Relaxed surfaces of Ga33O47 (Pm)

Miller indices refer to the conventional cell with roughly a = 5.8 Å, b = 3.0 Å, c = 49.6 Å, beta = 89.4°. A slab's termination, or an adsorbate's site, needn't be the most stable one. Unless it was free, the lattice is the bulk crystal's, which may come from another functional.

A (11-3) slab (132 Ga and 188 O atoms), relaxed in r2SCAN with the first 142 atoms held:
320
Lattice="6.5408 0 0 2.9195 50.2546 0 0 0 26.9863" pbc="T T F"
Ga 6.104 21.621 11.159
Ga 4.114 25.494 11.184
O 6.68 12.391 11.289
O 2.786 20.512 11.321
Ga 7.308 24.68 11.281
O 5.265 28.578 11.274
O 4.367 4.442 11.405
O 8.113 36.727 11.408
Ga 6.071 40.646 11.398
O 4.062 44.801 11.366
Ga 2.728 39.829 11.498
Ga 7.277 43.706 11.521
O 3.3 30.606 11.624
Ga 3.933 42.89 11.62
O 8.432 46.767 11.617
O 2.354 6.485 11.727
Ga 6.879 10.457 11.721
O 4.852 14.598 11.682
O 7.503 22.717 11.717
O 5.95 38.721 11.659
Ga 3.535 9.599 11.828
Ga 1.537 13.506 11.842
Ga 4.725 12.684 11.938
O 2.688 16.585 11.933
O 6.754 8.53 11.981
O 8.015 32.812 12.018
O 6.503 48.789 11.988
O 5.534 24.737 12.066
Ga 3.492 28.655 12.056
O 4.126 40.927 12.054
Ga 6.69 27.84 12.155
Ga 4.7 31.713 12.18
O 7.263 18.615 12.283
O 3.372 26.731 12.318
Ga 7.894 30.899 12.277
O 5.851 34.797 12.27
O 4.926 10.715 12.378
O 8.698 42.952 12.403
Ga 6.664 46.866 12.398
Ga 3.322 46.048 12.498
Ga 7.862 49.965 12.51
Ga 2.29 1.33 12.564
O 6.588 4.238 12.618
O 3.886 36.824 12.621
Ga 4.528 49.153 12.614
O 2.955 12.744 12.724
Ga 7.455 16.667 12.714
O 5.437 20.822 12.676
O 8.089 28.936 12.713
O 6.527 44.944 12.65
Ga 4.112 15.847 12.814
Ga 2.121 19.723 12.838
Ga 5.315 18.909 12.935
O 3.272 22.806 12.928
O 4.716 6.604 12.961
O 7.334 14.741 12.975
O 8.601 39.031 13.015
O 4.698 47.181 13.037
O 6.12 30.956 13.062
Ga 4.077 34.874 13.052
Ga 7.275 34.059 13.151
Ga 5.285 37.932 13.176
O 2.86 8.783 13.343
O 7.848 24.835 13.278
O 3.958 32.95 13.314
Ga 8.48 37.118 13.274
O 6.437 41.015 13.267
Ga 4.888 4.725 13.37
O 5.511 16.945 13.371
O 9.272 49.229 13.383
Ga 6.095 7.758 13.498
O 4.037 0.968 13.553
Ga 1.586 3.554 13.551
Ga 2.708 6.86 13.588
O 0.706 10.798 13.596
O 4.473 43.042 13.618
O 3.541 18.966 13.72
Ga 1.499 22.885 13.71
O 6.022 27.042 13.672
O 2.134 35.155 13.709
Ga 4.697 22.069 13.809
Ga 2.707 25.942 13.834
O 5.273 12.839 13.939
Ga 5.901 25.128 13.931
O 3.858 29.026 13.924
O 1.379 20.96 13.971
Ga 4.664 41.094 14.048
O 2.655 45.249 14.016
O 2.96 4.89 14.055
O 6.705 37.175 14.058
Ga 7.861 40.277 14.148
Ga 5.87 44.154 14.171
O 3.445 15.046 14.332
O 1.893 31.054 14.274
O 4.543 39.169 14.31
Ga 2.526 43.338 14.27
O 7.025 47.215 14.267
O 0.947 6.933 14.377
Ga 5.472 10.905 14.371
O 6.096 23.165 14.367
Ga 2.128 10.047 14.478
Ga 6.67 13.954 14.492
O 5.347 8.978 14.631
Ga 3.318 13.132 14.588
O 1.28 17.033 14.583
O 5.096 49.237 14.638
O 4.127 25.185 14.716
Ga 2.085 29.103 14.706
O 6.608 33.26 14.668
O 2.719 41.375 14.704
Ga 5.282 28.288 14.805
Ga 3.292 32.161 14.83
O 5.856 19.063 14.933
Ga 6.487 31.347 14.928
O 4.444 35.245 14.92
O 3.519 11.163 15.028
O 1.965 27.179 14.968
Ga 5.256 47.314 15.048
O 7.291 43.4 15.053
Ga 8.456 46.496 15.148
Ga 3.535 0.158 15.16
Ga 0.883 1.778 15.214
O 5.18 4.686 15.268
O 4.03 21.27 15.327
O 2.479 37.272 15.271
O 5.12 45.392 15.3
Ga 3.121 49.601 15.264
O 1.548 13.192 15.374
Ga 6.048 17.115 15.364
O 6.682 29.384 15.363
Ga 2.705 16.295 15.464
Ga 7.255 20.171 15.488
O 3.309 7.052 15.611
O 5.927 15.189 15.625
Ga 3.908 19.357 15.585
O 1.865 23.255 15.578
O 4.713 31.404 15.712
Ga 2.67 35.322 15.702
O 7.194 39.479 15.665
O 3.291 47.629 15.687
Ga 5.868 34.507 15.801
Ga 3.878 38.38 15.826
O 2.016 34.036 6.93
O 6.602 35.861 7.312
O 3.261 3.553 7.521
O 4.587 38.072 7.543
O 1.328 6.037 7.732
O 6.326 32.176 7.788
Ga 6.891 33.899 7.775
O 5.246 7.591 7.851
Ga 3.377 33.5 7.882
Ga 7.99 36.72 8.026
Ga 4.888 36.39 8.107
O 2.585 40.389 8.123
O 3.2 9.284 8.155
Ga 4.709 2.765 8.263
Ga 2.607 7.452 8.263
O 4.868 34.411 8.309
O 7.114 42.081 8.253
Ga 6.079 6.09 8.376
Ga 2.328 4.66 8.535
O 6.605 28.184 8.538
O 5.155 44.282 8.545
O 1.577 11.915 8.65
Ga 4.009 39.369 8.661
O 5.823 4.245 8.791
O 6.041 14.043 8.838
O 2.968 36.205 8.782
Ga 7.425 40.152 8.788
Ga 4.946 9.024 8.947
O 7.305 38.204 8.913
O 4.601 30.048 9.03
Ga 8.602 42.723 8.992
Ga 1.711 10.078 9.111
Ga 5.444 42.568 9.065
O 3.455 6.081 9.201
O 2.845 32.384 9.245
O 7.673 48.083 9.175
O 1.245 8.209 9.305
Ga 2.911 13.02 9.254
O 3.955 16.093 9.256
Ga 6.054 31.227 9.294
O 5.502 40.451 9.271
O 3.197 46.647 9.28
O 6.222 10.357 9.374
Ga 6.231 12.346 9.354
Ga 4.964 28.119 9.439
Ga 7.916 27.634 9.538
O 2.09 18.174 9.641
O 4.464 26.376 9.619
O 7.23 34.371 9.64
Ga 4.11 0.901 9.733
Ga 2.894 30.508 9.737
Ga 4.629 45.548 9.718
O 3.611 42.409 9.783
Ga 7.942 46.217 9.774
O 7.953 44.3 9.872
Ga 5.441 15.343 9.966
O 6.675 20.333 9.981
O 2.826 28.562 10.039
O 5.294 36.385 10.027
Ga 9.221 48.534 10.02
Ga 6.121 48.873 10.03
O 1.628 3.936 10.13
O 4.324 12.218 10.06
Ga 2.352 16.266 10.086
O 2.09 14.295 10.269
O 7.56 30.634 10.297
O 3.428 38.599 10.319
O 6.138 6.208 10.385
Ga 6.842 18.59 10.368
Ga 3.442 19.11 10.355
O 4.697 22.49 10.383
Ga 5.46 34.363 10.427
O 6.106 46.536 10.376
O 6.895 16.532 10.512
Ga 2.117 33.583 10.495
Ga 6.701 37.498 10.541
O 4.251 8.371 10.62
O 5.323 32.455 10.61
O 7.821 40.61 10.641
Ga 6.363 4.318 10.693
O 2.584 24.394 10.706
Ga 3.355 36.7 10.651
O 4.311 48.783 10.689
O 5.578 0.027 10.78
Ga 4.126 6.432 10.95
Ga 0.999 7.341 10.876
O 7.351 26.574 10.934
Ga 3.074 3.032 11.015
O 2.078 10.351 10.959
O 3.531 34.69 11.041
O 5.886 42.585 10.993
O 4.943 18.45 11.061
Ga 3.045 22.558 11.099
Ga 3.422 5.202 15.892
O 6.444 25.301 15.944
Ga 6.932 37.428 15.888
O 5.059 41.558 15.944
O 4.096 17.423 15.987
O 2.623 33.426 16.049
O 7.87 49.627 15.989
O 1.468 9.258 16.052
Ga 0.239 4.039 16.194
Ga 1.199 7.223 16.209
O 5.844 11.325 16.237
O 2.513 1.258 16.25
Ga 4.747 8.264 16.313
O 2.164 19.421 16.337
Ga 6.619 23.283 16.338
O 7.392 35.605 16.283
Ga 3.278 22.486 16.443
O 4.654 27.538 16.37
Ga 7.848 26.411 16.485
O 3.172 43.392 16.532
O 1.67 5.305 16.609
Ga 4.51 25.627 16.559
O 5.289 37.539 16.62
Ga 6.538 40.844 16.646
Ga 3.156 41.409 16.622
O 8.105 45.572 16.63
O 6.515 21.388 16.666
O 2.421 29.367 16.693
O 3.878 13.289 16.771
O 6.091 7.217 16.937
Ga 3.954 11.269 16.949
O 7.152 31.436 16.944
Ga 7.705 43.742 16.884
Ga 0.822 10.735 16.964
O 2.081 15.552 17.048
O 4.674 23.618 16.951
O 3.279 39.67 17.007
Ga 4.499 44.713 17.014
O 5.609 47.547 16.953
Ga 1.874 13.573 17.219
O 6.417 17.567 17.22
Ga 7.084 29.487 17.247
Ga 5.352 14.479 17.339
O 2.737 25.642 17.342
O 4.147 9.533 17.435
Ga 2.065 32.358 17.445
O 5.511 33.621 17.36
O 7.83 41.877 17.364
Ga 5.016 31.873 17.546
Ga 3.621 47.536 17.638
O 2.178 11.647 17.679
O 7.122 27.618 17.73
Ga 3.928 28.759 17.688
Ga 6.86 46.427 17.711
O 3.482 49.45 17.717
O 4.459 19.506 17.774
O 6.228 44.518 17.827
Ga 4.523 17.489 17.926
Ga 7.961 49.408 17.865
Ga 2.06 0.498 17.983
O 6.782 13.588 17.998
Ga 1.384 16.991 17.967
O 5.377 29.948 17.955
O 2.681 21.769 18.052
Ga 2.463 19.79 18.202
O 7.005 23.767 18.212
O 3.869 45.865 18.236
O 8.187 47.632 18.286
O 4.735 15.775 18.433
Ga 5.929 20.661 18.356
O 3.378 31.822 18.45
O 3.676 -0.001 18.616
Ga 6.563 3.041 18.599
O 2.757 17.879 18.673
O 5.103 25.581 18.661
O 1.161 1.738 18.915
Ga 1.988 23.225 18.94
Ga 5.065 23.629 18.875
O 7.374 19.785 18.992
Ga 6.566 26.522 19.102
Ga 3.043 26.101 19.209
O 3.682 27.804 19.196
O 5.293 21.953 19.449
O 3.328 24.159 19.656
O 7.927 26.035 20.072

A (111) slab (132 Ga and 188 O atoms), relaxed in r2SCAN with the first 137 atoms held:
320
Lattice="6.5408 0 0 2.0071 49.6083 0 0 0 26.5996" pbc="T T F"
O 5.859 31.104 11.1
O 2.048 3.277 11.197
Ga 1.795 5.301 11.162
O 4.036 17.228 11.194
O 3.767 21.149 11.24
Ga 2.636 32.222 11.178
O 8.007 45.195 11.186
Ga 7.837 47.211 11.194
Ga 5.183 6.198 11.266
O 1.947 7.232 11.334
Ga 5.979 33.04 11.255
O 5.788 35.037 11.251
Ga 4.63 48.026 11.266
O 3.867 25.113 11.483
O 2.042 11.234 11.576
O 1.775 15.155 11.623
Ga 7.184 26.231 11.561
Ga 3.986 27.049 11.638
O 3.795 29.047 11.633
O 6.028 39.167 11.574
Ga 5.835 41.177 11.569
Ga 2.638 41.995 11.647
O 5.964 43.098 11.729
Ga 8.518 49.597 11.665
O 6.575 5.204 11.949
O 1.874 19.122 11.865
Ga 5.192 20.24 11.944
O 6.335 9.147 12.011
Ga 1.994 21.059 12.021
O 1.802 23.056 12.016
O 4.035 33.174 11.957
Ga 3.841 35.185 11.951
Ga 7.187 36.001 12.03
O 6.04 47.122 11.962
O 3.962 37.109 12.107
O 6.422 13.131 12.248
O 4.268 2.819 12.339
Ga 3.2 14.246 12.327
O 2.043 27.183 12.34
Ga 1.848 29.194 12.334
O 4.059 41.07 12.348
Ga 6.542 15.068 12.404
O 6.35 17.064 12.399
Ga 5.194 30.009 12.413
O 3.793 44.965 12.395
O 1.969 31.118 12.49
O 4.435 7.147 12.634
O 3.724 49.032 12.554
Ga 1.216 8.225 12.713
O 6.591 21.192 12.723
Ga 6.396 23.203 12.717
O 2.066 35.073 12.73
Ga 4.559 9.086 12.792
O 4.36 11.067 12.783
Ga 3.201 24.018 12.796
O 1.798 38.993 12.777
O 6.517 25.127 12.872
O 1.888 42.963 13.015
Ga 5.807 1.951 13.104
O 4.598 15.2 13.105
Ga 4.402 17.211 13.099
O 6.614 29.082 13.113
Ga 5.224 44.074 13.102
Ga 2.569 3.134 13.178
O 2.397 5.057 13.18
Ga 1.209 18.028 13.178
O 6.345 33.003 13.16
Ga 2.025 44.895 13.179
O 8.405 46.861 13.189
O 4.524 19.136 13.255
O 6.445 36.967 13.402
O 2.607 9.197 13.488
Ga 2.405 11.215 13.479
O 4.622 23.091 13.496
O 4.353 27.012 13.542
Ga 3.222 38.084 13.48
Ga 5.758 12.039 13.562
O 2.533 13.139 13.638
Ga 6.566 38.903 13.558
O 6.375 40.899 13.553
Ga 0.388 5.173 13.847
O 4.452 30.976 13.784
O 0.64 3.149 13.882
O 2.629 17.099 13.878
O 2.36 21.02 13.925
Ga 7.77 32.094 13.863
Ga 4.572 32.912 13.94
O 4.381 34.909 13.935
O 6.6 45.066 13.871
Ga 6.429 47.082 13.878
Ga 3.776 6.069 13.951
O 0.54 7.104 14.019
Ga 3.223 47.898 13.951
O 2.459 24.985 14.167
Ga 5.777 26.103 14.245
O 0.635 11.105 14.26
O 6.909 15.026 14.308
Ga 2.579 26.921 14.323
O 2.388 28.918 14.318
O 4.621 39.038 14.259
Ga 4.428 41.048 14.254
Ga 7.772 41.866 14.332
Ga 7.111 49.469 14.35
O 4.557 42.97 14.414
O 7.007 18.994 14.55
O 5.168 5.076 14.633
Ga 3.784 20.111 14.628
O 2.628 33.046 14.642
Ga 2.434 35.056 14.636
O 4.633 46.993 14.646
O 4.927 9.018 14.696
Ga 7.127 20.93 14.705
O 6.936 22.927 14.701
Ga 5.78 35.872 14.715
O 2.555 36.98 14.792
O 5.015 13.003 14.932
O 2.861 2.69 15.024
Ga 1.793 14.117 15.011
O 7.176 27.055 15.024
Ga 6.982 29.065 15.019
O 2.652 40.942 15.032
Ga 5.135 14.94 15.089
O 4.943 16.935 15.083
Ga 3.787 29.881 15.098
O 2.386 44.836 15.08
O 7.103 30.99 15.174
O 2.317 48.904 15.238
O 3.028 7.019 15.318
Ga 6.35 8.096 15.397
O 5.184 21.063 15.407
Ga 4.989 23.074 15.401
O 7.2 34.945 15.415
Ga 3.152 8.957 15.477
O 2.953 10.939 15.467
Ga 1.794 23.89 15.48
O 6.931 38.864 15.462
O 5.11 24.999 15.557
O 6.827 44.69 6.899
O 0.911 3.248 7.174
O 4.615 39.258 7.342
O 3.812 43.5 7.48
O 4.781 46.727 7.498
Ga 2.35 2.292 7.706
O 2.581 33.359 7.72
Ga 1.827 44.205 7.723
Ga 5.161 44.861 7.669
O 2.183 37.482 7.85
O 5.523 5.618 7.935
O 7.115 27.371 8.107
Ga 5.971 38.522 8.163
Ga 2.976 39.097 8.212
O 2.566 41.002 8.225
O 6.85 31.481 8.253
Ga 6.533 4.107 8.414
O 2.912 7.097 8.408
O 5.112 21.351 8.47
O 3.465 3.609 8.576
Ga 3.727 5.503 8.558
O 4.866 25.492 8.645
Ga 3.903 32.616 8.566
Ga 7.482 33.163 8.595
O 7.106 35.083 8.594
O 2.703 45.49 8.65
Ga 2.786 47.371 8.598
Ga 5.847 47.516 8.663
Ga 1.608 0.183 8.777
Ga 6.805 6.892 8.76
O 3.119 15.379 8.848
Ga 3.957 42.124 8.778
O 2.918 19.439 9.049
Ga 1.9 26.646 8.958
Ga 5.478 27.189 8.987
O 5.122 29.122 9.009
O 7.296 39.392 8.987
O 7.48 43.152 9.016
O 0.89 8.694 9.096
Ga 2.013 36.188 9.111
Ga 7.385 41.289 9.078
Ga 6.427 20.633 9.344
Ga 3.472 21.169 9.345
O 5.327 33.419 9.289
O 5.337 37.242 9.318
O 7.484 47.355 9.276
O 1.113 5.347 9.381
O 0.986 13.436 9.422
O 3.124 23.117 9.385
Ga 5.383 35.347 9.399
Ga 6.571 30.238 9.528
O 5.48 41.375 9.552
O 5.28 45.047 9.615
Ga 4.418 14.649 9.734
Ga 1.48 15.188 9.725
O 3.342 27.441 9.656
O 3.353 31.292 9.713
O 5.168 48.907 9.7
O 5.83 3.064 9.824
Ga 2.617 8.22 9.82
O 1.13 17.12 9.781
Ga 3.392 29.383 9.787
O 5.454 7.41 9.943
Ga 4.573 24.245 9.907
O 1.342 21.425 10.023
O 3.494 35.359 9.954
O 1.367 25.302 10.097
O 3.211 39.089 10.129
Ga 5.938 9.279 10.178
O 5.722 11.152 10.177
Ga 1.398 23.387 10.162
Ga 2.598 18.213 10.324
O 1.512 29.368 10.346
O 3.31 43.064 10.302
O 5.905 15.41 10.384
Ga 6.693 44.143 10.387
Ga 0.706 2.005 10.532
Ga 4.019 3.279 10.459
O 3.797 5.197 10.547
O 5.882 19.278 10.483
O 7.758 33.155 10.517
Ga 3.441 44.997 10.451
O 3.301 46.99 10.52
O 3.874 9.419 10.557
Ga 5.937 17.37 10.556
Ga 0.634 12.273 10.736
O 6.06 23.366 10.724
O 7.808 37.054 10.664
Ga 4.643 38.175 10.793
Ga 3.901 11.357 10.917
O 3.891 13.27 10.86
O 5.764 27.163 10.906
Ga 7.976 38.944 10.882
O 7.767 41.011 10.955
O 3.21 15.071 15.712
O 5.204 28.94 15.749
Ga 7.062 44.745 15.727
Ga 4.474 1.876 15.765
Ga 1.114 3.094 15.754
Ga 3.001 17.152 15.776
O 7.099 42.82 15.799
Ga 6.345 17.921 15.862
O 4.909 32.735 15.932
Ga 3.751 43.759 15.925
O 0.993 4.982 15.962
O 3.162 19.042 15.988
O 1.191 9.097 16.119
O 3.21 22.946 16.134
Ga 5.035 38.737 16.1
Ga 1.003 11.14 16.162
Ga 4.353 11.927 16.249
O 5.088 36.827 16.176
O 6.96 46.661 16.156
O 2.914 26.731 16.312
Ga 1.824 37.885 16.335
O 5.062 40.691 16.261
O 1.167 13.037 16.371
O 5.9 3.021 16.456
Ga 5.452 4.982 16.492
O 1.227 16.981 16.506
Ga 3.031 32.718 16.496
O 5.247 44.786 16.455
Ga 4.952 46.606 16.456
O 3.059 30.803 16.561
O 3.086 34.679 16.63
O 0.924 20.738 16.697
Ga 2.459 5.966 16.828
O 5.712 7.007 16.784
Ga 6.395 31.859 16.751
Ga 8.462 47.838 16.789
O 5.776 10.988 16.924
O 1.069 24.806 16.947
Ga 7.575 26.717 16.871
O 3.299 38.969 16.878
Ga 2.918 40.88 16.939
Ga 6.545 41.454 16.917
O 7.626 28.662 17
O 5.468 14.739 17.069
Ga 4.395 25.862 17.132
O 3.814 4.838 17.231
O 5.633 18.826 17.341
Ga 5.581 20.734 17.257
O 7.845 32.985 17.273
Ga 7.493 34.929 17.311
Ga 4.54 35.471 17.313
O 3.394 42.62 17.255
O 3.526 47.187 17.339
O 3.533 8.973 17.39
O 5.635 22.674 17.375
Ga 2.402 19.898 17.546
Ga 3.578 14.752 17.587
O 5.844 26.979 17.646
O 1.506 36.657 17.608
O 3.62 12.833 17.712
O 3.648 16.689 17.713
Ga 5.49 28.913 17.669
Ga 2.527 29.456 17.698
O 7.814 40.667 17.798
Ga 6.955 13.929 17.916
Ga 4.358 0.484 17.967
Ga 5.044 8.235 17.982
Ga 1.585 8.712 18.011
O 6.101 30.61 18.011
O 7.536 48.773 18.008
O 3.858 21.002 18.052
Ga 3.493 22.927 18.057
Ga 7.07 23.467 18.085
O 1.826 6.95 18.198
O 1.615 10.651 18.181
O 5.852 34.745 18.184
O 1.871 15.03 18.399
Ga 1.498 16.95 18.426
O 4.108 24.617 18.399
Ga 5.065 17.483 18.459
O 3.853 28.73 18.548
O 2.144 18.623 18.794
O 6.375 9.044 18.868
Ga 6.064 11.026 18.852
Ga 3.051 11.499 18.85
O 1.853 22.728 18.929
O 6.741 12.68 19.197
O 6.397 16.735 19.289
O 4.413 10.808 19.69

A (112) slab (132 Ga and 188 O atoms), relaxed in r2SCAN with the first 133 atoms held:
320
Lattice="6.5408 0 0 -3.1266 49.8093 0 0 0 25.0128" pbc="T T F"
O 4.435 7.086 10.518
O -0.119 13.082 10.455
Ga 5.192 20.197 10.534
Ga 0.643 26.2 10.475
Ga -0.562 33.015 10.537
Ga 1.432 39.018 10.478
O 3.271 46.984 10.539
Ga 3.2 14.19 10.594
Ga 3.986 27.012 10.596
O -0.753 35.01 10.64
O 1.241 41.012 10.581
Ga 5.807 1.871 10.708
Ga 1.216 8.157 10.654
Ga 0.002 15.008 10.715
Ga 1.994 21.01 10.655
O 3.795 29.007 10.699
Ga 2.569 3.048 10.844
Ga 4.559 9.013 10.78
O -0.19 17 10.818
O 1.802 23.004 10.758
O 4.36 10.992 10.878
O 2.397 4.969 10.95
O 1.466 45.156 11.123
O 4.035 33.111 11.245
O -0.513 39.115 11.185
Ga 1.296 47.169 11.239
O 2.043 27.108 11.304
Ga 3.841 35.119 11.347
Ga -0.706 41.123 11.289
O 4.598 15.101 11.422
O 0.05 21.105 11.363
Ga 1.848 29.116 11.407
Ga 2.638 41.936 11.411
Ga -1.911 47.979 11.355
O 0.64 3.026 11.548
O 2.607 9.086 11.481
Ga 4.402 17.11 11.525
Ga -0.145 23.113 11.466
Ga -1.347 29.926 11.529
Ga 0.646 35.929 11.47
Ga 0.388 5.048 11.622
Ga 2.405 11.102 11.581
Ga 1.209 17.921 11.648
Ga 3.201 23.923 11.589
O 3.962 37.032 11.607
O -0.577 43.033 11.552
Ga 5.758 11.92 11.708
O -0.024 25.027 11.725
O 1.969 31.029 11.666
Ga 3.776 5.938 11.775
O 2.533 13.015 11.843
O 4.524 19.023 11.784
Ga 1.977 49.526 11.838
O 0.54 6.968 11.898
O -0.501 47.038 12.001
O 2.066 34.966 12.119
O -2.482 40.975 12.061
O 4.622 22.96 12.237
O 0.074 28.963 12.178
O 2.629 16.956 12.297
O -2.748 44.861 12.318
O 5.168 4.909 12.403
O 0.635 10.95 12.355
O -0.195 32.875 12.436
O 1.798 38.877 12.377
O 4.353 26.872 12.496
O 0.368 14.863 12.614
O 2.36 20.869 12.555
O 2.861 2.506 12.664
O 4.927 8.842 12.678
O -2.817 48.914 12.695
O 1.888 42.829 12.829
O -0.096 36.821 12.892
O 2.459 24.815 13.01
O 4.452 30.817 12.951
Ga 3.222 37.932 13.03
Ga -1.317 43.934 12.976
O 5.015 12.809 13.129
O 0.467 18.812 13.069
Ga -0.764 25.927 13.149
Ga 1.229 31.929 13.089
Ga 2.025 44.749 13.096
O 3.028 6.813 13.191
Ga 3.784 19.923 13.208
Ga -1.969 32.742 13.211
Ga 0.025 38.745 13.152
O 1.864 46.711 13.212
Ga -0.191 7.884 13.328
Ga 1.793 13.917 13.267
Ga 0.586 20.737 13.329
Ga 2.579 26.739 13.27
O -2.16 34.737 13.314
O -0.166 40.739 13.255
Ga 4.4 1.598 13.381
Ga 5.135 14.734 13.389
O 0.395 22.731 13.432
O 2.388 28.734 13.373
Ga 1.162 2.775 13.518
Ga 3.152 8.74 13.454
O 4.943 16.727 13.491
O 0.99 4.696 13.624
O 2.953 10.719 13.551
O 0.059 44.883 13.797
O 2.628 32.838 13.919
O -1.92 38.842 13.859
Ga -0.111 46.896 13.913
O 5.184 20.832 14.037
O 0.636 26.835 13.978
Ga 2.434 34.846 14.021
Ga -2.113 40.85 13.963
Ga 3.223 47.706 14.029
O 3.191 14.828 14.096
Ga 4.989 22.84 14.14
Ga 0.441 28.843 14.08
Ga -0.761 35.656 14.144
Ga 1.231 41.663 14.085
O 5.774 2.752 14.222
O 1.2 8.813 14.155
Ga 2.995 16.837 14.198
Ga 3.787 29.653 14.203
O -1.984 42.76 14.226
Ga 5.522 4.775 14.296
Ga 0.998 10.828 14.255
Ga -0.198 17.648 14.322
Ga 1.794 23.65 14.262
O 0.562 30.756 14.34
O 2.555 36.759 14.281
Ga 2.368 5.665 14.449
Ga 4.351 11.647 14.382
O -1.431 24.753 14.399
O 1.126 12.742 14.517
O 3.117 18.75 14.458
Ga 0.57 49.253 14.512
O 0.299 44.786 6.745
O 2.572 33.538 7.025
O -1.945 39.462 6.954
Ga -0.029 1.805 7.059
O 5.12 21.544 7.145
O 0.576 27.546 7.086
O 4.917 2.635 7.153
O 3.131 15.525 7.205
O 1.173 9.515 7.282
O -2.733 43.652 7.318
O 0.314 31.627 7.449
O 2.215 37.626 7.378
O -1.725 46.823 7.415
O 4.872 25.631 7.512
Ga -1.355 44.977 7.531
O 0.886 13.624 7.639
O 2.883 19.629 7.572
Ga 1.838 44.328 7.582
O 5.483 7.627 7.689
Ga -0.604 38.673 7.743
Ga 3.891 32.75 7.832
Ga 2.958 39.238 7.814
Ga 1.898 26.766 7.895
Ga 0.935 33.292 7.89
O 2.551 41.144 7.909
Ga 4.456 14.762 8.022
Ga -0.098 20.773 7.958
Ga 3.483 21.305 8.013
Ga -1.061 27.303 7.952
O 0.564 35.212 8.01
Ga 2.472 8.71 8.104
Ga -0.47 9.31 8.138
Ga 1.493 15.302 8.074
O 3.128 23.229 8.139
O -1.421 29.226 8.076
O 1.137 17.223 8.198
O 5.693 11.215 8.269
Ga 3.901 3.404 8.367
O 3.75 5.271 8.389
Ga -2.598 42.215 8.548
O 3.339 27.517 8.636
Ga 0.028 30.315 8.648
O -1.217 33.508 8.583
Ga 2.005 36.297 8.592
O 0.749 39.493 8.568
O 2.671 45.576 8.594
Ga 2.656 47.446 8.642
O 1.349 21.518 8.694
Ga 4.58 24.319 8.708
Ga 0.819 41.389 8.748
Ga -0.792 47.508 8.74
O 3.912 9.486 8.831
Ga 0.602 12.32 8.84
O -0.642 15.512 8.76
Ga 2.588 18.319 8.767
Ga -1.164 35.426 8.811
O -1.216 37.327 8.827
O 0.932 43.245 8.842
O 2.087 3.34 8.935
Ga 5.19 6.376 8.934
Ga 1.401 23.454 8.933
Ga 3.393 29.446 8.871
O 3.339 31.354 8.888
Ga 0.049 0.023 9.005
Ga -0.59 17.453 8.993
O -0.64 19.363 9.01
O 1.35 25.364 8.951
Ga 1.939 5.337 9.111
O 1.924 7.285 9.143
Ga 3.955 11.435 9.051
O 3.928 13.349 9.08
O -1.071 41.432 9.272
O 1.508 29.408 9.435
O 3.491 35.408 9.372
O 0.852 47.361 9.355
O 4.067 17.4 9.549
O -0.483 23.404 9.492
O -1.263 45.115 9.517
O 0.08 5.321 9.643
O 2.08 11.391 9.608
O 3.214 39.146 9.733
O 1.214 33.16 9.809
O -1.465 48.919 9.776
O 3.768 21.161 9.931
O -0.779 27.165 9.872
O 1.78 15.156 9.99
O 4.334 2.827 10.131
O -0.2 9.134 10.052
O 3.313 43.08 10.123
O -0.727 31.096 10.24
O 1.263 37.096 10.179
O 3.821 25.094 10.301
Ga 0.145 44.163 10.262
O 1.829 19.09 10.36
Ga 2.627 32.179 10.414
Ga -1.911 38.172 10.351
Ga 3.426 45.005 10.365
O 5.679 6.724 14.573
O -1.889 46.743 14.621
O 0.656 34.681 14.742
O 2.647 40.683 14.679
O -1.337 28.676 14.801
O 1.218 16.67 14.92
O 3.211 22.673 14.86
O 5.764 10.675 14.991
O 3.765 4.738 15.094
O 0.356 38.445 15.123
O 2.339 44.45 15.09
O 1.545 2.137 15.227
O 2.911 26.442 15.247
O -1.637 32.445 15.187
O 0.919 20.438 15.306
O 2.246 48.533 15.348
O 5.475 14.434 15.367
O 3.528 8.408 15.461
O 0.521 42.486 15.605
Ga 0.487 44.416 15.644
O 3.057 30.48 15.718
Ga 3.024 32.391 15.743
O -1.489 36.483 15.659
Ga -1.52 38.394 15.682
O -0.926 18.478 15.836
O 1.065 24.478 15.777
Ga 1.031 26.39 15.802
Ga 3.75 43.404 15.813
O 1.559 6.564 15.881
O 3.627 12.491 15.892
Ga 3.592 14.396 15.921
Ga -0.961 20.39 15.862
Ga 1.826 37.512 15.899
O -1.484 40.341 15.91
Ga 3.14 1.575 15.971
O -0.161 4.244 16.012
Ga 1.623 8.413 15.981
Ga 4.39 25.522 16.019
O 1.08 28.328 16.04
Ga -0.159 31.522 15.96
O 3.072 34.331 15.979
Ga 0.415 13.518 16.135
Ga 2.398 19.52 16.078
O -0.912 22.325 16.098
O 0.386 46.312 16.144
Ga 6.206 2.373 16.183
Ga 5.034 7.52 16.176
O 1.676 10.326 16.175
O 3.641 16.326 16.153
O -1.315 44.43 16.372
Ga -1.61 46.251 16.426
O 1.294 32.611 16.529
O 3.287 38.596 16.469
O 3.85 20.608 16.649
O -0.699 26.61 16.589
Ga 2.894 40.484 16.605
Ga -0.029 41.07 16.646
O 1.86 14.611 16.71
Ga -1.053 28.535 16.718
Ga 0.937 34.531 16.66
Ga -2.019 35.07 16.716
O -0.123 8.644 16.8
Ga 1.499 16.534 16.838
Ga 3.494 22.534 16.777
Ga 0.535 23.068 16.835
Ga 2.529 29.068 16.776
O 4.227 2.785 16.908
Ga -0.513 10.548 16.911
Ga 5.082 17.074 16.898
Ga 1.884 47.423 16.854
Ga 3.828 4.631 17.03
Ga 3.064 11.114 16.972
Ga 0.664 5.414 17.091
O 1.528 36.211 17.097
O 3.436 42.166 17.062
O 4.093 24.211 17.212
O -0.457 30.214 17.153
O 0.178 12.193 17.335
O 2.108 18.207 17.272
O 3.496 46.755 17.338
O 5.162 6.054 17.353
O -0.698 34.297 17.529
O 1.254 40.236 17.459
O 1.859 22.297 17.647
O 3.852 28.299 17.588
O -0.136 16.3 17.709
O 4.396 10.358 17.793
O 2.2 4.842 17.864
Ga -0.102 49.685 17.852
O 0.916 48.276 18.109
